Relaxed point defects in InAlN2 (Pmc21)

Each is one defect in a periodic cell, named by the atoms that it adds and removes. Nearby atoms may have rearranged, and its site needn't be the most stable one. Unless it was free, the lattice is the bulk crystal's, which may come from another functional.

Co in place of one In atom (Al16CoIn15N32, charge +1, atomic moments summing to 4.4 μB), loosely relaxed in r2SCAN:
64
Lattice="-6.5874 5.7712 5.372 -6.5874 5.7712 -5.372 -6.5874 -5.7712 5.372" pbc="T T T"
In -6.582 4.778 -2.705
N -9.863 6.872 -2.209
N -8.221 3.677 -1.898
N -4.945 3.676 -1.898
In -9.889 0.992 -0.018
In -6.584 1.022 -0.003
In -3.278 0.992 -0.018
Al -11.564 3.805 -0.03
Al -8.237 3.817 -0.013
Al -4.93 3.816 -0.013
In -9.886 6.794 0
Al -11.507 9.623 -0.029
N -13.17 10.633 0.436
N -13.171 4.679 0.511
N -9.909 4.653 0.493
N -6.583 4.68 0.53
N -11.68 2.002 0.714
N -8.259 2.112 0.784
N -4.909 2.111 0.784
N -11.54 7.923 0.787
In -9.874 -1.014 2.681
In -6.583 -1.007 2.656
In -3.294 -1.015 2.682
Al -14.786 1.934 2.666
Al -11.556 1.933 2.667
Al -8.235 1.965 2.668
Al -4.931 1.965 2.668
In -16.452 4.753 2.678
In -13.171 4.768 2.7
In -9.891 4.753 2.679
In -6.583 4.768 2.72
Al -14.809 7.745 2.672
Al -11.532 7.745 2.672
N -13.171 1.084 3.205
N -9.89 1.101 3.163
N -6.583 1.101 3.169
N -16.453 6.866 3.181
N -13.17 6.875 3.182
N -9.887 6.866 3.181
N -8.225 -2.098 3.474
N -4.943 -2.099 3.476
N -14.813 3.635 3.461
N -11.529 3.634 3.462
N -8.233 3.669 3.476
N -4.934 3.668 3.476
Al -8.19 -1.966 5.341
Al -8.247 3.852 5.343
Co -6.583 -4.745 5.356
In -13.171 1.008 5.367
In -9.868 1.023 5.373
In -6.584 1.023 5.361
Al -14.81 3.793 5.354
Al -11.531 3.793 5.355
N -13.171 4.674 5.847
N -9.846 -1.119 5.864
N -16.45 4.674 5.866
N -9.892 4.674 5.867
N -8.075 -3.768 6.085
N -14.807 2.094 6.199
N -11.535 2.094 6.2
N -8.214 2.152 6.159
Al -14.836 1.97 8.086
Al -11.505 1.969 8.087
N -13.171 1.117 8.771

Ca in place of one Al atom (Al15CaIn16N32, charge -1), loosely relaxed in r2SCAN:
64
Lattice="-6.5874 5.7712 5.372 -6.5874 5.7712 -5.372 -6.5874 -5.7712 5.372" pbc="T T T"
In -6.631 4.698 -2.692
In -9.856 4.79 -2.667
N -9.953 6.884 -2.181
N -8.268 3.618 -1.867
N -4.942 3.662 -1.89
Al -11.529 3.825 -0.094
In -9.861 1.01 -0.039
In -6.59 1.015 -0.018
In -3.293 1.015 -0.019
Al -8.238 3.8 -0.004
Al -4.942 3.808 -0.01
In -9.886 6.807 -0.013
Al -11.529 9.588 -0.014
N -11.529 2.106 0.523
N -6.587 4.646 0.519
N -13.177 4.691 0.47
N -9.882 4.69 0.472
N -13.175 10.442 0.485
N -8.228 2.108 0.81
N -4.941 2.108 0.779
N -11.529 7.896 0.804
In -9.842 -1.074 2.679
In -6.613 -0.981 2.705
Al -14.903 1.932 2.689
Al -8.156 1.934 2.692
Al -4.942 1.974 2.659
In -6.588 4.744 2.688
In -13.196 4.798 2.66
In -9.862 4.798 2.662
Al -14.835 7.732 2.669
Al -11.53 7.736 2.677
Ca -11.529 1.917 2.763
N -16.471 6.851 3.131
N -6.518 1.112 3.192
N -13.192 6.903 3.177
N -9.866 6.903 3.176
N -13.505 0.905 3.298
N -9.552 0.904 3.299
N -4.941 -2.077 3.399
N -8.203 -2.153 3.502
N -14.82 3.652 3.476
N -8.238 3.653 3.479
N -4.941 3.663 3.482
N -11.53 4.008 3.589
In -6.61 -4.762 5.333
Al -8.233 -1.971 5.365
In -13.215 0.987 5.4
In -9.841 0.988 5.401
In -6.586 1.037 5.36
Al -14.818 3.815 5.357
Al -8.24 3.816 5.359
Al -11.529 3.894 5.41
N -9.884 -1.125 5.89
N -16.469 4.67 5.856
N -13.212 4.699 5.913
N -9.847 4.7 5.913
N -11.529 2.124 6.111
N -8.244 -3.662 6.18
N -14.839 2.13 6.176
N -8.219 2.131 6.178
Al -14.811 1.96 8.039
Al -11.529 1.973 8.018
In -9.883 -1.027 8.059
N -13.174 1.081 8.502

Ca in place of one Al atom (Al15CaIn16N32, charge +1, atomic moments summing to 1.5 μB), loosely relaxed in r2SCAN:
64
Lattice="-6.5874 5.7712 5.372 -6.5874 5.7712 -5.372 -6.5874 -5.7712 5.372" pbc="T T T"
In -6.633 4.68 -2.717
In -9.872 4.788 -2.674
N -9.953 6.876 -2.177
N -8.269 3.63 -1.873
N -4.942 3.678 -1.895
In -9.864 1.01 -0.053
Al -11.529 3.825 -0.082
In -6.588 1.007 -0.024
In -3.295 1.007 -0.024
Al -8.241 3.81 -0.005
Al -4.942 3.816 -0.013
In -13.162 6.803 -0.008
In -9.897 6.803 -0.009
Al -11.529 9.59 -0.019
N -13.176 4.691 0.476
N -9.883 4.691 0.475
N -6.587 4.65 0.517
N -13.177 10.452 0.476
N -11.529 2.105 0.569
N -8.23 2.11 0.801
N -4.941 2.113 0.776
N -11.529 7.903 0.805
In -9.838 -1.092 2.655
In -6.598 -0.984 2.698
Al -14.93 1.955 2.677
Al -8.128 1.955 2.677
Al -4.943 1.978 2.656
In -13.187 4.805 2.653
In -9.871 4.805 2.652
In -6.586 4.756 2.686
Al -14.828 7.732 2.667
Al -11.529 7.741 2.677
Ca -11.528 1.851 2.81
N -16.468 6.86 3.128
N -6.519 1.105 3.195
N -13.186 6.902 3.179
N -9.872 6.901 3.178
N -13.547 0.894 3.315
N -9.51 0.893 3.316
N -4.941 -2.088 3.412
N -8.202 -2.141 3.499
N -14.812 3.662 3.475
N -8.246 3.662 3.475
N -4.942 3.667 3.477
N -11.529 3.963 3.583
In -6.606 -4.761 5.32
Al -8.23 -1.961 5.367
In -13.228 0.986 5.436
In -9.83 0.985 5.438
Al -14.814 3.82 5.358
Al -8.244 3.82 5.358
Al -11.529 3.887 5.413
N -16.469 4.68 5.848
N -9.884 -1.121 5.889
N -13.205 4.697 5.908
N -9.853 4.697 5.907
N -11.529 2.111 6.104
N -8.242 -3.661 6.173
N -14.849 2.133 6.174
N -8.21 2.133 6.174
Al -14.818 1.961 8.039
Al -11.529 1.972 8.017
In -9.885 -1.015 8.059
N -13.178 1.089 8.501

Ca in place of one Al atom (Al15CaIn16N32, atomic moments summing to 0.7 μB), loosely relaxed in r2SCAN:
64
Lattice="-6.5874 5.7712 5.372 -6.5874 5.7712 -5.372 -6.5874 -5.7712 5.372" pbc="T T T"
In -6.631 4.68 -2.723
In -9.872 4.786 -2.686
N -9.952 6.876 -2.184
N -8.268 3.629 -1.883
N -4.941 3.672 -1.904
In -9.862 1.02 -0.059
Al -11.529 3.819 -0.09
In -6.588 1.015 -0.031
In -3.295 1.015 -0.032
Al -8.241 3.808 -0.014
Al -4.941 3.81 -0.02
In -9.897 6.803 -0.017
Al -11.528 9.595 -0.03
N -13.174 4.692 0.462
N -9.883 4.691 0.461
N -6.586 4.655 0.5
N -13.175 10.453 0.47
N -11.529 2.101 0.551
N -8.227 2.114 0.794
N -4.941 2.112 0.768
N -11.529 7.906 0.795
In -9.839 -1.091 2.649
Al -4.942 1.98 2.646
In -13.187 4.792 2.65
In -9.873 4.791 2.649
In -6.598 -0.985 2.687
Al -14.93 1.959 2.667
Al -8.128 1.959 2.667
In -6.587 4.752 2.677
Al -14.826 7.73 2.658
Al -11.529 7.735 2.667
Ca -11.53 1.854 2.783
N -16.468 6.861 3.114
N -6.519 1.104 3.189
N -13.186 6.901 3.166
N -9.871 6.9 3.164
N -13.548 0.895 3.305
N -9.511 0.896 3.305
N -4.941 -2.085 3.401
N -8.202 -2.141 3.49
N -14.82 3.662 3.464
N -8.238 3.662 3.464
N -4.942 3.668 3.467
N -11.529 3.953 3.563
In -6.608 -4.751 5.313
Al -14.817 3.826 5.343
Al -8.24 3.826 5.342
Al -8.229 -1.963 5.359
In -13.226 0.992 5.422
In -9.831 0.993 5.422
In -6.575 1.033 5.356
Al -11.528 3.894 5.388
N -16.469 4.681 5.842
N -9.884 -1.116 5.872
N -13.205 4.698 5.897
N -9.852 4.698 5.896
N -11.529 2.118 6.098
N -8.243 -3.658 6.166
N -14.848 2.138 6.162
N -8.21 2.138 6.163
In -9.884 -1.019 8.049
Al -14.819 1.961 8.03
Al -11.529 1.973 8.013
N -13.178 1.09 8.487

Cu in place of one In atom (Al16CuIn15N32, charge -2), loosely relaxed in r2SCAN:
64
Lattice="-6.5874 5.7712 5.372 -6.5874 5.7712 -5.372 -6.5874 -5.7712 5.372" pbc="T T T"
In -6.582 4.803 -2.776
In -9.872 4.755 -2.688
N -9.87 6.867 -2.194
N -8.213 3.672 -1.894
N -4.953 3.671 -1.896
In -9.999 1.023 0.007
In -6.582 1.015 -0.003
In -3.168 1.023 0.005
Al -11.553 3.771 -0.006
Al -8.224 3.805 -0.009
Al -4.94 3.806 -0.011
In -9.874 6.792 -0.008
Al -11.546 9.606 -0.008
N -13.17 4.71 0.485
N -9.879 4.676 0.488
N -6.582 4.655 0.534
N -13.171 10.442 0.461
N -11.582 2.122 0.808
N -8.252 2.091 0.773
N -4.913 2.092 0.773
N -11.517 7.886 0.797
Al -14.785 1.958 2.647
Al -11.555 1.957 2.646
In -9.883 -1.017 2.683
In -6.583 -1.023 2.687
Al -8.241 1.96 2.654
Al -4.926 1.961 2.653
In -13.17 4.754 2.669
In -9.878 4.752 2.676
Al -14.82 7.739 2.68
Al -11.521 7.738 2.68
In -6.583 4.802 2.77
N -13.171 1.097 3.246
N -9.884 1.095 3.179
N -6.583 1.098 3.166
N -16.464 6.869 3.181
N -13.171 6.867 3.179
N -9.878 6.867 3.179
N -8.236 -2.106 3.477
N -4.93 -2.105 3.477
N -8.239 3.646 3.478
N -4.927 3.646 3.478
N -14.813 3.664 3.484
N -11.528 3.663 3.484
Cu -6.594 -4.766 5.263
Al -8.201 -1.998 5.365
In -13.171 1 5.416
In -9.88 1.021 5.365
In -6.583 1.041 5.361
Al -14.822 3.816 5.361
Al -11.519 3.816 5.361
Al -8.207 3.835 5.364
N -9.875 -1.094 5.861
N -16.464 4.675 5.868
N -13.171 4.675 5.872
N -9.877 4.675 5.869
N -8.176 -3.645 6.182
N -14.826 2.123 6.17
N -11.515 2.123 6.171
N -8.236 2.115 6.17
In -9.876 -1.018 8.048
Al -14.792 1.946 8.066
Al -11.55 1.948 8.066
N -13.17 1.11 8.511

Cu in place of one In atom (Al16CuIn15N32, atomic moments summing to 1.6 μB), loosely relaxed in r2SCAN:
64
Lattice="-6.5874 5.7712 5.372 -6.5874 5.7712 -5.372 -6.5874 -5.7712 5.372" pbc="T T T"
In -6.584 4.79 -2.758
N -9.86 6.87 -2.207
N -8.214 3.677 -1.906
N -4.953 3.678 -1.906
Cu -13.172 1.011 0.004
In -9.949 1.008 -0.002
In -6.584 1.017 -0.005
In -3.219 1.008 -0.001
Al -11.563 3.81 -0.017
Al -8.231 3.812 -0.021
Al -4.935 3.812 -0.021
In -9.876 6.794 -0.003
Al -11.518 9.606 -0.037
N -13.17 10.529 0.403
N -13.171 4.712 0.499
N -9.895 4.664 0.489
N -6.583 4.66 0.525
N -11.658 2.081 0.768
N -8.265 2.1 0.772
N -4.902 2.101 0.772
N -11.526 7.908 0.791
In -9.877 -1.019 2.68
In -6.583 -1.012 2.672
In -3.29 -1.018 2.681
Al -14.778 1.953 2.668
Al -11.564 1.952 2.669
Al -8.243 1.96 2.657
Al -4.923 1.961 2.657
In -16.453 4.757 2.678
In -13.17 4.767 2.688
In -9.889 4.755 2.678
In -6.583 4.762 2.728
Al -14.815 7.742 2.676
Al -11.526 7.742 2.676
N -13.171 1.086 3.222
N -9.894 1.099 3.165
N -6.583 1.102 3.161
N -16.459 6.867 3.188
N -13.17 6.874 3.182
N -9.882 6.866 3.188
N -8.227 -2.103 3.48
N -4.94 -2.104 3.481
N -14.811 3.65 3.479
N -11.531 3.65 3.48
N -8.244 3.652 3.464
N -4.922 3.652 3.464
Al -8.235 3.835 5.335
Al -8.191 -1.959 5.354
In -13.171 0.993 5.382
In -9.878 1.024 5.37
In -6.583 1.041 5.356
Al -14.813 3.804 5.364
Al -11.528 3.804 5.365
N -9.86 -1.106 5.86
N -16.459 4.675 5.864
N -13.171 4.676 5.863
N -9.882 4.675 5.865
N -8.098 -3.688 6.139
N -14.806 2.102 6.198
N -11.536 2.102 6.199
N -8.227 2.136 6.163
Al -14.815 1.954 8.09
Al -11.527 1.953 8.091
N -13.172 1.075 8.673

Cu in place of one In atom (Al16CuIn15N32, charge +2), loosely relaxed in r2SCAN:
64
Lattice="-6.5874 5.7712 5.372 -6.5874 5.7712 -5.372 -6.5874 -5.7712 5.372" pbc="T T T"
In -6.592 4.785 -2.535
N -9.902 6.886 -2.204
N -8.265 3.671 -1.91
N -4.927 3.664 -1.854
Al -11.555 4.21 -0.201
In -9.882 0.951 -0.073
In -6.587 1.042 -0.014
In -3.211 1.074 -0.015
Al -8.256 3.816 -0.019
Al -4.936 3.794 0.017
In -9.879 6.883 -0.019
Al -11.292 9.668 -0.011
N -6.604 4.623 0.548
N -9.909 4.709 0.472
N -13.165 4.765 0.481
N -8.321 2.112 0.765
N -4.917 2.093 0.794
N -11.552 8.002 0.808
N -12.296 -0.407 0.878
N -11.907 0.864 0.968
In -6.633 -0.995 2.611
In -3.287 -0.972 2.632
Al -8.288 1.939 2.639
In -9.937 4.783 2.65
In -9.861 -1.053 2.67
Al -14.8 1.952 2.69
Al -4.956 1.979 2.668
In -16.456 4.741 2.681
In -13.19 4.781 2.673
In -6.593 4.774 2.747
Al -14.834 7.741 2.675
Al -11.541 7.759 2.692
Al -11.66 1.773 2.819
N -6.62 1.115 3.148
N -9.925 1.064 3.171
N -16.485 6.871 3.153
N -13.19 6.886 3.166
N -9.897 6.87 3.17
N -4.949 -2.075 3.435
N -13.279 1.067 3.382
N -11.556 3.574 3.371
N -8.216 -2.106 3.488
N -14.807 3.661 3.454
N -8.282 3.655 3.452
N -4.946 3.676 3.526
Cu -6.693 -4.451 5.078
Al -8.658 3.624 5.221
In -6.585 1.137 5.325
Al -14.732 3.793 5.327
Al -11.588 3.788 5.293
Al -8.192 -1.957 5.356
In -9.927 0.928 5.377
In -13.204 0.971 5.51
N -13.141 4.697 5.819
N -9.975 4.714 5.826
N -9.86 -1.133 5.886
N -16.267 4.677 5.869
N -8.081 -3.653 6.176
N -14.827 2.128 6.188
N -11.516 2.119 6.151
N -8.268 2.129 6.159
Al -11.538 1.97 8.037
Al -14.83 1.97 8.056
N -13.18 1.106 8.525

Cu in place of one In atom (Al16CuIn15N32, charge +4), loosely relaxed in r2SCAN:
64
Lattice="-6.5874 5.7712 5.372 -6.5874 5.7712 -5.372 -6.5874 -5.7712 5.372" pbc="T T T"
In -9.882 4.764 -2.665
In -6.586 4.783 -2.268
N -9.875 6.833 -2.14
N -8.267 3.625 -1.882
N -4.906 3.624 -1.883
Al -11.106 9.364 -0.118
In -9.918 1.004 0.013
In -6.586 0.997 0.006
In -3.254 1.005 0.012
Al -8.298 3.746 0.005
Al -4.874 3.746 0.004
Al -11.552 3.802 0.014
In -9.868 6.69 0.018
N -6.586 4.645 0.431
Cu -13.173 1.384 0.507
N -9.895 4.632 0.518
N -13.174 4.682 0.507
N -8.243 2.076 0.817
N -4.929 2.076 0.816
N -11.525 7.874 0.81
N -11.495 2.132 0.873
In -6.587 4.359 2.536
In -9.878 -1.008 2.707
In -6.586 -1.027 2.715
Al -8.258 1.869 2.679
Al -4.915 1.869 2.678
Al -14.851 1.958 2.741
Al -11.496 1.959 2.741
In -16.417 4.745 2.671
In -13.174 4.732 2.689
In -9.931 4.744 2.671
Al -14.783 7.699 2.692
Al -11.565 7.699 2.691
N -13.174 1.105 3.216
N -9.885 1.061 3.232
N -6.587 1.085 3.194
N -16.429 6.833 3.205
N -13.174 6.838 3.192
N -9.918 6.834 3.204
N -8.229 -2.138 3.51
N -4.944 -2.137 3.511
N -14.817 3.648 3.526
N -11.531 3.648 3.526
N -8.276 3.616 3.482
N -4.897 3.616 3.48
Al -8.655 3.592 5.255
Al -8.208 -1.969 5.385
In -9.892 0.918 5.39
In -13.173 1.038 5.448
In -6.587 1.008 5.364
Al -14.754 3.823 5.382
Al -11.593 3.823 5.382
N -9.865 -1.14 5.89
N -16.396 4.685 5.905
N -13.173 4.678 5.92
N -9.951 4.686 5.905
N -8.264 -3.639 6.245
N -14.841 2.1 6.183
N -11.506 2.1 6.183
N -8.236 2.102 6.183
Al -15.059 2.056 8.003
Al -11.287 2.056 8.003
N -13.176 1.046 8.589
N -13.173 0.563 9.696

Cu in place of one In atom (Al16CuIn15N32, charge -1, atomic moments summing to 0.9 μB), loosely relaxed in r2SCAN:
64
Lattice="-6.5874 5.7712 5.372 -6.5874 5.7712 -5.372 -6.5874 -5.7712 5.372" pbc="T T T"
In -6.574 4.794 -2.772
In -9.866 4.756 -2.694
N -9.856 6.873 -2.204
N -8.207 3.676 -1.901
N -4.944 3.674 -1.901
In -9.96 1.021 0.001
In -6.576 1.021 -0.004
In -3.192 1.022 0.002
Cu -13.16 1.095 -0.01
Al -11.551 3.8 -0.019
Al -8.218 3.813 -0.017
Al -4.932 3.812 -0.017
In -9.869 6.793 -0.008
Al -11.538 9.609 -0.016
N -13.163 10.492 0.443
N -13.163 4.712 0.487
N -9.879 4.668 0.489
N -6.575 4.658 0.533
N -11.627 2.102 0.785
N -8.255 2.1 0.772
N -4.898 2.099 0.774
N -11.512 7.894 0.794
In -9.874 -1.016 2.677
In -6.576 -1.013 2.674
Al -14.771 1.955 2.664
Al -11.554 1.955 2.664
Al -8.233 1.967 2.656
Al -4.918 1.965 2.657
In -16.456 4.758 2.679
In -13.162 4.765 2.674
In -9.87 4.758 2.68
Al -14.812 7.742 2.678
Al -11.513 7.741 2.678
In -6.575 4.8 2.757
N -13.162 1.093 3.237
N -9.882 1.101 3.166
N -6.576 1.105 3.162
N -16.46 6.872 3.182
N -13.163 6.873 3.181
N -9.864 6.871 3.184
N -8.224 -2.101 3.472
N -4.927 -2.099 3.473
N -14.805 3.661 3.474
N -11.52 3.661 3.474
N -8.23 3.652 3.475
N -4.92 3.652 3.474
Al -8.188 -1.972 5.352
In -13.161 0.998 5.404
In -9.871 1.023 5.363
In -6.574 1.043 5.358
Al -14.813 3.814 5.355
Al -11.512 3.815 5.355
Al -8.2 3.838 5.357
N -9.858 -1.103 5.86
N -16.458 4.68 5.861
N -13.163 4.679 5.86
N -9.867 4.681 5.863
N -8.112 -3.669 6.157
N -14.813 2.118 6.171
N -11.512 2.119 6.172
N -8.226 2.123 6.166
Al -14.782 1.952 8.065
Al -11.542 1.955 8.065
N -13.161 1.109 8.578

Cu in place of one In atom (Al16CuIn15N32, charge +1, atomic moments summing to 2.4 μB), loosely relaxed in r2SCAN:
64
Lattice="-6.5874 5.7712 5.372 -6.5874 5.7712 -5.372 -6.5874 -5.7712 5.372" pbc="T T T"
In -6.583 4.779 -2.701
N -9.865 6.87 -2.205
N -8.223 3.677 -1.895
N -4.944 3.676 -1.895
In -9.897 0.995 -0.021
In -6.584 1.017 -0.007
In -3.27 0.994 -0.021
Al -11.567 3.81 -0.033
Al -8.237 3.818 -0.012
Al -4.931 3.818 -0.012
In -9.885 6.793 -0.002
Al -11.494 9.619 -0.033
N -13.17 10.573 0.447
N -13.171 4.692 0.506
N -9.908 4.655 0.496
N -6.583 4.679 0.531
N -11.646 2.035 0.735
N -8.258 2.109 0.782
N -4.909 2.109 0.782
N -11.539 7.922 0.79
In -9.875 -1.014 2.682
In -6.582 -1.006 2.659
In -3.295 -1.015 2.683
Al -14.785 1.936 2.671
Al -11.557 1.935 2.671
Al -8.237 1.963 2.668
Al -4.929 1.963 2.668
In -16.447 4.754 2.68
In -13.171 4.767 2.696
In -9.894 4.754 2.681
In -6.584 4.756 2.725
Al -14.809 7.746 2.676
Al -11.532 7.745 2.676
N -13.171 1.081 3.206
N -9.89 1.099 3.167
N -6.583 1.103 3.168
N -16.452 6.866 3.179
N -13.171 6.874 3.181
N -9.889 6.866 3.179
N -8.224 -2.098 3.473
N -4.943 -2.099 3.474
N -14.811 3.637 3.466
N -11.531 3.637 3.466
N -8.239 3.664 3.473
N -4.928 3.664 3.473
Al -8.187 -1.96 5.338
Al -8.26 3.848 5.339
Cu -6.584 -4.761 5.367
In -13.17 1.007 5.367
In -9.868 1.022 5.37
In -6.583 1.028 5.358
Al -14.808 3.798 5.356
Al -11.533 3.797 5.357
N -9.846 -1.116 5.867
N -16.447 4.677 5.867
N -13.17 4.676 5.852
N -9.895 4.677 5.867
N -8.109 -3.736 6.107
N -14.808 2.095 6.196
N -11.533 2.095 6.195
N -8.214 2.151 6.162
Al -14.839 1.97 8.083
Al -11.502 1.97 8.083
N -13.171 1.107 8.696

Cu in place of one In atom (Al16CuIn15N32, charge +3, atomic moments summing to 0.7 μB), loosely relaxed in r2SCAN:
64
Lattice="-6.5874 5.7712 5.372 -6.5874 5.7712 -5.372 -6.5874 -5.7712 5.372" pbc="T T T"
N -5.97 5.06 -4.702
In -6.584 4.802 -2.5
N -9.869 6.89 -2.203
N -8.256 3.691 -1.898
N -4.93 3.678 -1.875
Al -11.557 4.227 -0.188
In -9.861 0.883 -0.094
In -6.596 1.053 -0.002
In -3.24 1.082 -0.008
Al -8.272 3.81 -0.011
Al -4.94 3.807 0.01
In -9.853 6.838 -0.028
Al -11.27 9.528 -0.032
N -12.214 0.479 0.434
N -6.611 4.637 0.529
N -9.909 4.696 0.492
N -13.174 4.763 0.494
N -8.36 2.101 0.771
N -4.933 2.111 0.791
N -11.519 7.907 0.807
In -6.628 -0.983 2.637
In -3.277 -0.965 2.647
In -9.866 -1.03 2.692
Al -14.787 1.98 2.68
Al -8.265 1.962 2.652
Al -4.938 1.97 2.662
In -16.448 4.737 2.675
In -13.184 4.812 2.683
In -9.892 4.823 2.665
In -6.563 4.779 2.737
Al -14.815 7.76 2.689
Al -11.535 7.753 2.691
Al -11.552 1.922 3.123
N -16.474 6.877 3.148
N -9.901 1.093 3.197
N -6.609 1.125 3.153
N -13.185 6.903 3.186
N -9.889 6.896 3.18
N -13.188 1.112 3.289
N -8.216 -2.101 3.494
N -4.942 -2.074 3.451
N -14.79 3.677 3.468
N -11.523 3.706 3.459
N -8.253 3.679 3.464
N -4.924 3.662 3.504
Cu -6.903 -4.288 4.95
In -6.583 1.126 5.325
Al -8.565 3.688 5.255
Al -14.729 3.809 5.339
Al -8.217 -1.914 5.364
In -9.873 0.963 5.438
Al -11.56 3.86 5.362
In -13.19 0.982 5.505
N -9.873 -1.103 5.88
N -16.311 4.642 5.896
N -13.15 4.718 5.856
N -9.93 4.736 5.857
N -11.504 2.142 6.129
N -8.145 -3.611 6.184
N -14.819 2.127 6.161
N -8.232 2.16 6.175
Al -14.85 1.989 8.023
Al -11.522 1.986 8.024
N -13.167 1.129 8.478
